Relaxed structures from a DFT study of Al on Si's site next to interstitial Fe in Si (Fd-3m)

They can include metastable forms and reference structures, such as a clean host or a free molecule. Learned potentials proposed many of the starting structures, and made any amorphous part.

A periodic cell (AlFeSi255, net moment 3 μB), relaxed in DD-r2SCAN (8.5% exact exchange):
257
Lattice="-10.8755 10.8755 10.8755 10.8755 -10.8755 10.8755 10.8755 10.8755 -10.8755" pbc="T T T"
Si 10.861 8.16 -8.159
Si 8.167 10.886 -8.15
Si 12.232 9.513 -6.799
Si 6.833 9.563 -6.753
Si 5.391 5.425 -5.387
Si 10.865 5.438 -5.434
Si 8.169 8.204 -5.386
Si 5.438 10.888 -5.422
Si 9.517 4.077 -4.072
Si 14.954 4.088 -4.089
Si 12.236 6.797 -4.08
Si 6.792 12.247 -4.07
Si 4.082 14.952 -4.083
Si 6.79 6.804 -4.044
Si 9.564 9.525 -4.047
Si 5.444 2.696 -2.697
Si 10.876 2.718 -2.715
Si 16.313 2.734 -2.734
Si 8.161 5.433 -2.713
Si 13.594 5.438 -2.722
Si 10.898 8.15 -2.697
Si 5.422 8.172 -2.711
Si 2.715 10.879 -2.717
Si 8.155 10.876 -2.721
Si 5.439 13.603 -2.711
Si 2.726 16.314 -2.727
Si 9.511 1.36 -1.359
Si 14.951 1.384 -1.384
Si 20.388 1.359 -1.358
Si 1.36 4.077 -1.36
Si 6.795 4.078 -1.354
Si 12.233 4.083 -1.359
Si 4.075 6.797 -1.357
Si 9.516 6.798 -1.354
Si 6.797 9.519 -1.357
Si 4.08 12.236 -1.36
Si 1.37 14.951 -1.371
Si 4.075 1.347 -1.347
Si -0.002 0.001 0.001
Si 5.438 -0.007 0.007
Si 10.871 0.003 -0.002
Si 16.303 0.031 -0.032
Si 2.718 2.719 0.002
Si 8.155 2.72 0.003
Si 13.591 2.723 -0.002
Si 19.029 2.718 0.002
Si 0 5.439 -0.001
Si 5.435 5.439 0.002
Si 10.874 5.439 0.003
Si 2.716 8.156 0.001
Si 8.154 8.158 0.002
Si 0 10.872 0
Si 5.438 10.878 0.001
Si 2.722 13.594 0
Si 2.715 19.033 0.001
Si -1.286 14.88 1.304
Si 4.077 -1.363 1.362
Si 9.516 -1.358 1.359
Si 20.385 -1.354 1.358
Si 1.358 1.361 1.36
Si 6.795 1.359 1.362
Si 12.213 1.381 1.358
Si 17.668 1.356 1.359
Si -1.359 4.078 1.357
Si 4.077 4.079 1.361
Si 9.507 4.087 1.362
Si 14.952 4.078 1.359
Si 1.357 6.798 1.361
Si 6.795 6.799 1.361
Si 12.235 6.798 1.362
Si -1.361 9.516 1.361
Si 4.084 9.51 1.358
Si 9.515 9.517 1.361
Si 1.377 12.217 1.356
Si 6.796 12.237 1.361
Si 4.078 14.955 1.361
Si 1.356 17.674 1.363
Si -2.627 16.22 2.64
Si 5.438 -2.718 2.719
Si 10.876 -2.718 2.719
Al 16.232 -2.638 2.673
Si 2.716 -0.002 2.717
Si 8.156 0 2.719
Si 13.569 0.025 2.705
Si 0.007 2.728 2.72
Si 5.435 2.719 2.72
Si 10.861 2.732 2.72
Si 16.312 2.718 2.718
Si -2.718 5.437 2.717
Si 2.721 5.442 2.72
Si 8.151 5.443 2.721
Si 13.593 5.437 2.719
Si -0.002 8.157 2.72
Si 5.438 8.156 2.721
Si 10.875 8.158 2.72
Si 2.729 10.865 2.721
Si 8.152 10.873 2.72
Si 0.029 13.565 2.725
Si 5.437 13.596 2.72
Si 2.718 16.316 2.719
Si 4.078 -4.075 4.076
Si 14.907 -4.115 4.122
Si 6.797 -1.36 4.078
Si 12.238 -1.358 4.074
Si -1.353 1.373 4.073
Si 4.075 1.358 4.078
Si 9.514 1.361 4.079
Si 14.952 1.356 4.074
Si -4.078 4.078 4.076
Si 1.364 4.084 4.079
Si 6.794 4.079 4.079
Si 12.233 4.08 4.079
Si -1.361 6.796 4.079
Si 4.078 6.8 4.08
Si 9.515 6.799 4.079
Si 1.358 9.516 4.079
Si 6.794 9.516 4.08
Si -1.365 12.236 4.079
Si 4.078 12.236 4.079
Si 9.51 12.23 4.079
Si -4.061 14.966 4.063
Si 1.358 14.959 4.079
Si -1.374 17.655 4.063
Si 5.438 -5.431 5.432
Si 10.873 -5.438 5.438
Si 2.718 -2.718 5.437
Si 8.157 -2.721 5.435
Si 0.007 0.009 5.431
Si 5.436 -0.002 5.435
Si 10.876 -0.002 5.434
Si -2.719 2.721 5.438
Si 2.72 2.722 5.438
Si 8.155 2.719 5.438
Si 13.595 2.717 5.434
Si -5.436 5.437 5.435
Si 0.001 5.439 5.44
Si 5.436 5.439 5.439
Si 10.875 5.439 5.438
Si -2.726 8.155 5.432
Si 2.717 8.158 5.44
Si 8.155 8.157 5.439
Si -0.004 10.877 5.437
Si 5.436 10.877 5.44
Si 10.872 10.874 5.438
Si -2.72 13.604 5.442
Si 2.717 13.598 5.437
Si 8.155 13.593 5.44
Si 13.582 -2.72 5.453
Si 9.514 -6.797 6.797
Si 6.797 -4.076 6.797
Si 12.222 -4.074 6.805
Si 4.077 -1.359 6.797
Si 9.517 -1.363 6.792
Si 14.946 -1.352 6.796
Si 1.362 1.364 6.799
Si 6.796 1.356 6.794
Si 12.234 1.36 6.793
Si -1.361 4.08 6.797
Si 4.078 4.079 6.798
Si 9.514 4.08 6.796
Si -4.081 6.797 6.797
Si 1.36 6.797 6.8
Si 6.795 6.799 6.798
Si 12.238 6.798 6.794
Si -6.798 9.516 6.797
Si -1.369 9.515 6.787
Si 4.077 9.517 6.799
Si 9.515 9.516 6.798
Si -4.079 12.233 6.796
Si 1.357 12.237 6.794
Si 6.797 12.233 6.8
Si -6.806 14.906 6.828
Si 8.155 -0.007 8.149
Si -0.016 8.157 8.141
Si 10.873 -8.157 8.157
Si 8.155 -5.437 8.158
Si 13.593 -5.436 8.154
Si 5.437 -2.718 8.157
Si 10.866 -2.721 8.165
Si 2.72 0.001 8.158
Si 0 2.721 8.157
Si 5.438 2.714 8.152
Si 10.875 2.719 8.152
Si -2.72 5.439 8.158
Si 2.724 5.44 8.162
Si 8.155 5.438 8.156
Si -5.439 8.157 8.157
Si 5.437 8.157 8.16
Si 10.879 8.156 8.152
Si -8.158 10.874 8.158
Si -2.719 10.875 8.154
Si 2.715 10.879 8.153
Si 8.154 10.87 8.162
Si 6.796 -6.797 9.515
Si 4.078 -4.078 9.515
Si 9.509 -4.078 9.522
Si 1.371 -1.357 9.529
Si 6.796 -1.358 9.517
Si 12.233 -1.361 9.516
Si 9.519 1.348 9.504
Si -1.359 1.359 9.515
Si 4.078 1.362 9.517
Si -4.08 4.085 9.522
Si 1.359 4.081 9.517
Si 6.791 4.076 9.508
Si -6.799 6.798 9.517
Si -1.361 6.798 9.515
Si 4.083 6.8 9.526
Si 9.518 6.803 9.508
Si -4.079 9.516 9.516
Si 1.334 9.518 9.492
Si 6.794 9.511 9.526
Si 12.232 9.516 9.517
Si 2.687 8.166 10.844
Si 5.436 -5.438 10.875
Si 2.725 -2.72 10.882
Si 8.151 -2.718 10.879
Si 0 0 10.878
Si 5.437 0.003 10.877
Si -2.72 2.719 10.875
Si 2.717 2.72 10.876
Si 8.15 2.701 10.855
Si -5.439 5.442 10.879
Si 0.001 5.441 10.878
Si 5.449 5.432 10.884
Si 10.893 5.444 10.855
Si 8.161 8.144 10.884
Si -2.719 8.157 10.875
Si 3.999 9.595 12.144
Si 6.794 -4.079 12.237
Si 4.081 -1.359 12.237
Si 1.358 1.361 12.236
Si 6.796 1.363 12.239
Si -1.36 4.077 12.233
Si 4.073 4.084 12.233
Si 6.849 6.745 12.242
Si -4.078 6.799 12.237
Si 1.362 6.801 12.235
Si 5.436 -2.72 13.595
Si 2.72 0.002 13.593
Si 8.154 0 13.594
Si -0.01 2.711 13.595
Si 5.433 2.732 13.592
Si -2.719 5.436 13.593
Si 2.708 5.427 13.601
Si 1.346 4.071 14.949
Fe 6.804 6.791 14.907
Si 4.078 -4.079 14.953
Si 1.36 -1.357 14.954
Si 6.793 -1.36 14.952
Si 4.081 1.362 14.952
Si -4.078 4.079 14.954
Si -1.359 6.796 14.951
Si 2.72 -2.718 16.311
Si 5.436 0 16.312
Si 2.71 2.711 16.307
Si 1.355 1.356 17.675

A periodic cell (AlFeSi255, charge +1, net moment 4 μB), relaxed in r2SCAN:
257
Lattice="-10.8885 10.8885 10.8885 10.8885 -10.8885 10.8885 10.8885 10.8885 -10.8885" pbc="T T T"
Si 10.884 8.174 -8.174
Si 8.179 10.887 -8.163
Si 9.541 6.802 -6.801
Si 6.851 9.528 -6.779
Si 5.435 5.421 -5.421
Si 10.888 5.432 -5.432
Si 8.216 8.184 -5.351
Si 5.451 10.875 -5.44
Si 4.078 4.056 -4.056
Si 9.529 4.073 -4.073
Si 14.971 4.096 -4.096
Si 12.254 6.808 -4.084
Si 6.801 12.257 -4.085
Si 6.808 6.806 -4.04
Si 9.586 9.576 -4.041
Si 5.447 2.706 -2.706
Si 10.893 2.715 -2.715
Si 16.334 2.742 -2.741
Si 8.174 5.427 -2.707
Si 13.611 5.444 -2.723
Si 5.427 8.177 -2.711
Si 10.904 8.158 -2.705
Si 2.717 10.892 -2.719
Si 8.155 10.9 -2.714
Si 5.441 13.615 -2.72
Si 2.726 16.335 -2.728
Si 4.079 1.352 -1.352
Si 9.521 1.36 -1.36
Si 14.967 1.393 -1.393
Si 1.36 4.081 -1.361
Si 6.8 4.077 -1.35
Si 12.248 4.088 -1.361
Si 4.078 6.802 -1.354
Si 9.525 6.807 -1.354
Si 6.804 9.527 -1.356
Si 4.083 12.25 -1.362
Si 1.369 14.968 -1.371
Si 0.005 0.005 -0.005
Si 5.446 -0.003 0.003
Si 10.882 0.001 -0.001
Si 16.333 0.043 -0.043
Si 2.722 2.723 0.001
Si 8.165 2.721 0.006
Si 13.608 2.727 -0.001
Si 0 5.446 -0.002
Si 5.442 5.445 0.005
Si 10.888 5.445 0.003
Si 2.718 8.168 0.003
Si 8.163 8.167 0.005
Si -0.002 10.886 0.001
Si 5.442 10.892 0.002
Si 10.886 10.888 0.002
Si 2.724 13.612 0
Si 14.861 -1.237 1.238
Si -1.303 14.93 1.313
Si 4.085 -1.361 1.361
Si 9.525 -1.361 1.362
Si 20.42 -1.354 1.354
Si 1.361 1.363 1.361
Si 6.803 1.359 1.365
Si 12.22 1.39 1.357
Si 17.69 1.36 1.364
Si 4.081 4.083 1.364
Si 9.515 4.095 1.362
Si 14.97 4.085 1.361
Si 1.359 6.805 1.362
Si 6.799 6.809 1.364
Si 12.249 6.806 1.364
Si -1.362 9.525 1.361
Si 4.083 9.527 1.361
Si 9.526 9.528 1.364
Si 1.369 12.24 1.356
Si 6.805 12.25 1.362
Si 4.085 14.971 1.361
Si 1.366 17.695 1.363
Al 16.184 -2.633 2.633
Si 5.446 -2.72 2.72
Si 10.885 -2.722 2.722
Si 2.723 0.001 2.718
Si 8.166 -0.001 2.724
Si 13.572 0.037 2.717
Si 0.005 2.731 2.718
Si 5.442 2.722 2.723
Si 10.87 2.74 2.724
Si 16.332 2.723 2.722
Si -2.721 5.445 2.72
Si 2.722 5.447 2.722
Si 13.61 5.444 2.723
Si 8.158 5.451 2.725
Si -0.002 8.165 2.723
Si 5.44 8.169 2.724
Si 10.887 8.166 2.723
Si 2.725 10.885 2.725
Si 8.162 10.887 2.723
Si 0.016 13.594 2.731
Si 5.444 13.611 2.723
Si -2.672 16.24 2.705
Si 2.725 16.334 2.722
Fe 17.74 -3.963 3.964
Si 4.086 -4.079 4.079
Si 9.525 -4.083 4.083
Si 14.935 -4.121 4.121
Si 1.366 -1.363 4.083
Si 6.805 -1.361 4.084
Si 12.25 -1.364 4.08
Si -1.358 1.376 4.079
Si 4.082 1.36 4.084
Si 9.525 1.362 4.083
Si 14.977 1.354 4.077
Si 1.362 4.087 4.083
Si 6.803 4.083 4.084
Si 12.251 4.081 4.083
Si -1.362 6.805 4.084
Si 4.082 6.806 4.084
Si 9.527 6.805 4.084
Si 1.36 9.525 4.082
Si 6.803 9.527 4.084
Si 12.248 9.527 4.084
Si -1.364 12.243 4.082
Si 9.522 12.246 4.083
Si 4.084 12.25 4.083
Si -4.081 14.929 4.082
Si 1.365 14.973 4.081
Si 5.446 -5.437 5.437
Si 10.884 -5.445 5.445
Si 2.725 -2.722 5.443
Si 8.165 -2.722 5.445
Si 0.016 0.02 5.429
Si 5.444 0 5.443
Si 10.889 -0.001 5.442
Si -2.724 2.726 5.443
Si 2.726 2.728 5.442
Si 8.164 2.722 5.444
Si 13.615 2.717 5.443
Si -5.444 5.445 5.442
Si 0.001 5.445 5.445
Si 5.444 5.446 5.444
Si 10.89 5.444 5.444
Si -2.73 8.164 5.438
Si 2.721 8.166 5.445
Si 8.167 8.168 5.444
Si -0.001 10.885 5.443
Si 5.444 10.889 5.445
Si 2.723 13.611 5.445
Si 8.165 13.609 5.445
Si 13.6 -2.727 5.46
Si -2.714 13.596 5.462
Si 9.524 -6.806 6.806
Si 6.806 -4.083 6.806
Si 12.235 -4.082 6.813
Si 4.085 -1.361 6.806
Si 9.527 -1.36 6.804
Si 14.964 -1.36 6.807
Si 1.369 1.371 6.809
Si 6.804 1.361 6.804
Si 12.249 1.36 6.802
Si -1.362 4.086 6.805
Si 4.084 4.088 6.806
Si 9.526 4.083 6.802
Si 14.973 4.083 6.801
Si -4.086 6.805 6.806
Si 1.362 6.806 6.807
Si 6.805 6.808 6.803
Si 12.251 6.805 6.801
Si -6.807 9.525 6.806
Si -1.373 9.526 6.794
Si 4.082 9.528 6.804
Si 9.528 9.531 6.803
Si -4.089 12.239 6.811
Si 1.359 12.25 6.801
Si 6.804 12.249 6.806
Si -0.018 8.164 8.149
Si 10.886 -8.166 8.166
Si 8.165 -5.445 8.168
Si 13.607 -5.44 8.167
Si 5.444 -2.723 8.166
Si 10.879 -2.721 8.173
Si 2.724 0 8.165
Si 8.163 -0.001 8.164
Si -0.001 2.726 8.166
Si 5.441 2.72 8.163
Si 10.887 2.723 8.163
Si -2.724 5.445 8.167
Si 2.726 5.446 8.172
Si 8.165 5.446 8.162
Si -5.446 8.166 8.167
Si 5.444 8.166 8.165
Si 10.893 8.171 8.158
Si -8.166 10.888 8.165
Si -2.723 10.883 8.168
Si 2.72 10.89 8.161
Si 8.166 10.886 8.169
Si 9.526 -9.527 9.527
Si 6.804 -6.806 9.528
Si 4.084 -4.083 9.527
Si 9.522 -4.083 9.531
Si 1.369 -1.356 9.537
Si 6.805 -1.362 9.527
Si 12.247 -1.362 9.527
Si -1.358 1.367 9.532
Si 4.083 1.362 9.527
Si 9.53 1.357 9.522
Si -4.084 4.085 9.528
Si 1.36 4.086 9.528
Si 6.801 4.085 9.52
Si -6.807 6.804 9.528
Si -1.363 6.805 9.527
Si 4.088 6.811 9.534
Si 9.531 6.81 9.513
Si -9.527 9.528 9.525
Si -4.085 9.524 9.529
Si 1.331 9.532 9.499
Si 6.801 9.524 9.529
Si 8.166 -8.168 10.891
Si 5.444 -5.445 10.888
Si 2.725 -2.725 10.892
Si 8.162 -2.723 10.891
Si 5.442 -0.002 10.886
Si -2.725 2.725 10.89
Si 2.717 2.72 10.886
Si 8.155 2.715 10.877
Si -5.445 5.446 10.889
Si 0 5.447 10.89
Si 5.451 5.44 10.902
Si 10.905 5.46 10.869
Si -8.166 8.17 10.888
Si -2.723 8.165 10.889
Si 2.684 8.172 10.852
Si 8.179 8.163 10.89
Si 9.528 -6.803 12.246
Si 6.804 1.356 12.25
Si -1.362 4.085 12.249
Si 4.075 4.082 12.248
Si 6.851 6.779 12.249
Si 6.803 -4.084 12.25
Si 4.083 -1.361 12.25
Si 1.359 1.361 12.251
Si -4.083 6.805 12.25
Si 1.362 6.809 12.252
Si 5.441 -2.724 13.609
Si 2.718 -0.003 13.609
Si 8.163 -0.005 13.61
Si -0.01 2.716 13.61
Si 5.427 2.712 13.6
Si -2.723 5.444 13.611
Si 2.712 5.429 13.615
Si 6.805 -6.803 14.969
Si 4.082 -4.084 14.971
Si 6.799 -1.364 14.968
Si 4.078 1.355 14.975
Si -4.083 4.083 14.972
Si 1.347 4.075 14.97
Si 2.722 -2.722 16.33
Si 0 0.002 16.331
Si 5.442 -0.005 16.332
Si 2.718 2.721 16.329
Si 1.36 1.362 17.696

A periodic cell (AlFeSi255, net moment 3 μB), relaxed in r2SCAN:
257
Lattice="-10.8885 10.8885 10.8885 10.8885 -10.8885 10.8885 10.8885 10.8885 -10.8885" pbc="T T T"
Si 10.872 8.169 -8.168
Si 8.175 10.897 -8.16
Si 12.246 9.524 -6.807
Si 6.843 9.57 -6.76
Si 5.402 5.435 -5.397
Si 10.876 5.445 -5.44
Si 8.175 8.209 -5.395
Si 5.445 10.899 -5.43
Si 9.528 4.082 -4.076
Si 14.972 4.093 -4.094
Si 6.798 6.812 -4.051
Si 12.251 6.805 -4.085
Si 9.574 9.532 -4.055
Si 6.8 12.26 -4.076
Si 4.086 14.97 -4.088
Si 5.451 2.7 -2.701
Si 10.889 2.721 -2.718
Si 16.332 2.737 -2.737
Si 8.17 5.44 -2.718
Si 13.611 5.444 -2.725
Si 5.429 8.181 -2.716
Si 10.91 8.159 -2.701
Si 2.718 10.892 -2.72
Si 8.164 10.887 -2.726
Si 5.446 13.619 -2.715
Si 2.728 16.333 -2.73
Si 9.522 1.362 -1.361
Si 14.969 1.386 -1.385
Si 20.413 1.361 -1.36
Si 1.362 4.082 -1.363
Si 6.804 4.083 -1.356
Si 12.248 4.088 -1.361
Si 4.08 6.805 -1.36
Si 9.527 6.806 -1.356
Si 6.805 9.53 -1.36
Si 4.084 12.251 -1.361
Si 1.371 14.969 -1.372
Si 4.08 1.349 -1.349
Si -0.002 0.002 0
Si 5.445 -0.006 0.006
Si 10.884 0.003 -0.002
Si 16.322 0.031 -0.031
Si 2.721 2.722 0.002
Si 8.165 2.723 0.003
Si 13.607 2.727 -0.002
Si 19.052 2.721 0.002
Si 0 5.445 -0.002
Si 5.442 5.446 0.002
Si 10.887 5.446 0.003
Si 2.719 8.166 0.001
Si 8.164 8.168 0.002
Si -0.001 10.885 0
Si 5.444 10.891 0.001
Si 2.725 13.611 0
Si 8.165 13.61 -0.002
Si 2.718 19.056 0.002
Si -1.29 14.901 1.306
Si 4.082 -1.364 1.363
Si 9.527 -1.36 1.361
Si 20.41 -1.355 1.36
Si 1.359 1.362 1.362
Si 6.804 1.361 1.363
Si 12.228 1.382 1.36
Si 17.69 1.357 1.361
Si -1.36 4.083 1.358
Si 4.082 4.084 1.362
Si 9.519 4.091 1.363
Si 14.97 4.083 1.361
Si 1.359 6.806 1.362
Si 6.803 6.807 1.362
Si 12.249 6.806 1.363
Si -1.363 9.528 1.362
Si 4.088 9.522 1.359
Si 9.526 9.528 1.362
Si 1.377 12.233 1.358
Si 6.804 12.251 1.362
Si 4.082 14.973 1.362
Si 1.357 17.696 1.366
Si 5.444 -2.721 2.723
Si 10.889 -2.721 2.722
Al 16.253 -2.643 2.682
Si 2.719 -0.002 2.72
Si 8.166 0.001 2.723
Si 13.586 0.024 2.708
Si 0.007 2.731 2.723
Si 5.442 2.722 2.723
Si 10.875 2.735 2.723
Si 16.331 2.721 2.722
Si -2.721 5.443 2.72
Si 2.724 5.448 2.723
Si 8.161 5.449 2.724
Si 13.609 5.444 2.723
Si -0.002 8.167 2.724
Si 5.445 8.165 2.724
Si 10.888 8.168 2.723
Si 2.732 10.879 2.724
Si 8.162 10.886 2.723
Si 0.027 13.583 2.73
Si 5.443 13.612 2.724
Si -2.633 16.241 2.65
Si 2.721 16.335 2.722
Si 4.083 -4.08 4.081
Si 14.929 -4.121 4.128
Si 6.805 -1.361 4.083
Si 12.254 -1.36 4.079
Si -1.355 1.373 4.078
Si 4.08 1.36 4.083
Si 9.526 1.363 4.084
Si 14.97 1.357 4.079
Si -4.082 4.083 4.08
Si 1.365 4.089 4.084
Si 6.802 4.084 4.084
Si 12.247 4.085 4.084
Si -1.362 6.804 4.084
Si 4.083 6.808 4.085
Si 9.526 6.808 4.084
Si 1.36 9.528 4.084
Si 6.802 9.528 4.085
Si 9.521 12.245 4.084
Si -1.367 12.251 4.084
Si 4.082 12.251 4.084
Si -4.065 14.986 4.068
Si 1.359 14.978 4.084
Si -1.378 17.675 4.068
Si 5.445 -5.437 5.439
Si 10.887 -5.444 5.445
Si 2.721 -2.721 5.443
Si 8.166 -2.724 5.441
Si 0.006 0.008 5.437
Si 5.443 -0.001 5.442
Si 10.89 -0.002 5.44
Si -2.723 2.723 5.445
Si 2.723 2.725 5.444
Si 8.164 2.723 5.444
Si 13.612 2.721 5.44
Si -5.443 5.444 5.441
Si 0.001 5.445 5.446
Si 5.443 5.446 5.446
Si 10.887 5.446 5.444
Si -2.729 8.165 5.439
Si 2.72 8.167 5.447
Si 8.164 8.168 5.446
Si -0.004 10.89 5.443
Si 5.443 10.89 5.447
Si 10.886 10.887 5.444
Si -2.723 13.621 5.449
Si 2.72 13.614 5.443
Si 8.165 13.609 5.446
Si 13.6 -2.723 5.458
Si 9.526 -6.804 6.805
Si 6.805 -4.081 6.805
Si 12.238 -4.079 6.812
Si 4.082 -1.361 6.805
Si 9.529 -1.365 6.801
Si 14.963 -1.353 6.805
Si 1.363 1.365 6.807
Si 6.804 1.359 6.802
Si 12.248 1.362 6.802
Si -1.363 4.084 6.805
Si 4.083 4.084 6.806
Si 9.525 4.085 6.805
Si -4.086 6.805 6.806
Si 1.362 6.805 6.808
Si 6.803 6.807 6.807
Si 12.251 6.806 6.802
Si -6.806 9.528 6.805
Si -1.371 9.526 6.795
Si 4.082 9.528 6.807
Si 9.526 9.528 6.806
Si -4.084 12.247 6.804
Si 6.805 12.248 6.808
Si 1.358 12.252 6.802
Si -6.81 14.926 6.833
Si 10.886 -8.166 8.167
Si 8.165 -5.443 8.167
Si 13.611 -5.443 8.162
Si 5.443 -2.721 8.167
Si 10.88 -2.724 8.174
Si 2.723 0.001 8.167
Si 8.165 -0.007 8.159
Si -0.001 2.724 8.166
Si 5.444 2.718 8.162
Si 10.888 2.722 8.162
Si -2.724 5.445 8.167
Si 2.727 5.446 8.173
Si 8.165 5.445 8.166
Si -5.446 8.167 8.167
Si -0.016 8.166 8.151
Si 5.443 8.167 8.17
Si 10.892 8.166 8.162
Si -8.168 10.887 8.167
Si -2.722 10.888 8.164
Si 2.718 10.892 8.162
Si 8.164 10.883 8.172
Si 6.804 -6.805 9.527
Si 4.083 -4.083 9.527
Si 9.521 -4.082 9.533
Si 1.372 -1.358 9.54
Si 6.804 -1.359 9.529
Si 12.247 -1.362 9.527
Si -1.361 1.359 9.525
Si 4.082 1.363 9.528
Si 9.53 1.351 9.516
Si -4.085 4.089 9.533
Si 1.36 4.085 9.528
Si 6.799 4.083 9.521
Si -6.808 6.806 9.529
Si -1.362 6.806 9.527
Si 4.088 6.808 9.537
Si 9.528 6.811 9.521
Si -4.084 9.527 9.527
Si 1.336 9.529 9.503
Si 6.802 9.523 9.537
Si 12.247 9.528 9.528
Si 5.443 -5.445 10.888
Si 2.728 -2.723 10.895
Si 8.161 -2.722 10.892
Si -0.001 0 10.89
Si 5.443 0.003 10.89
Si 2.72 2.723 10.889
Si 8.159 2.706 10.869
Si -5.445 5.449 10.892
Si 0.001 5.447 10.891
Si 5.456 5.44 10.9
Si 10.905 5.452 10.869
Si -2.722 8.167 10.888
Si 2.691 8.176 10.857
Si 8.169 8.154 10.9
Si -1.361 4.082 12.247
Si 4.077 4.088 12.248
Si 1.364 6.809 12.25
Si 4.007 9.604 12.16
Si 6.803 -4.084 12.251
Si 4.086 -1.36 12.252
Si 1.359 1.362 12.25
Si 6.803 1.365 12.254
Si -4.083 6.807 12.251
Si 6.858 6.752 12.262
Si 5.443 -2.723 13.611
Si 2.723 0.002 13.609
Si 8.163 0.001 13.611
Si -0.01 2.715 13.611
Si 5.44 2.737 13.609
Si -2.722 5.442 13.609
Si 2.713 5.434 13.617
Fe 6.819 6.794 14.921
Si 4.083 -4.084 14.971
Si 1.362 -1.359 14.972
Si 6.801 -1.361 14.97
Si 4.086 1.363 14.97
Si -4.083 4.084 14.972
Si 1.348 4.077 14.967
Si -1.361 6.804 14.969
Si 2.723 -2.721 16.331
Si 5.443 0 16.332
Si 2.714 2.716 16.326
Si 1.357 1.359 17.695
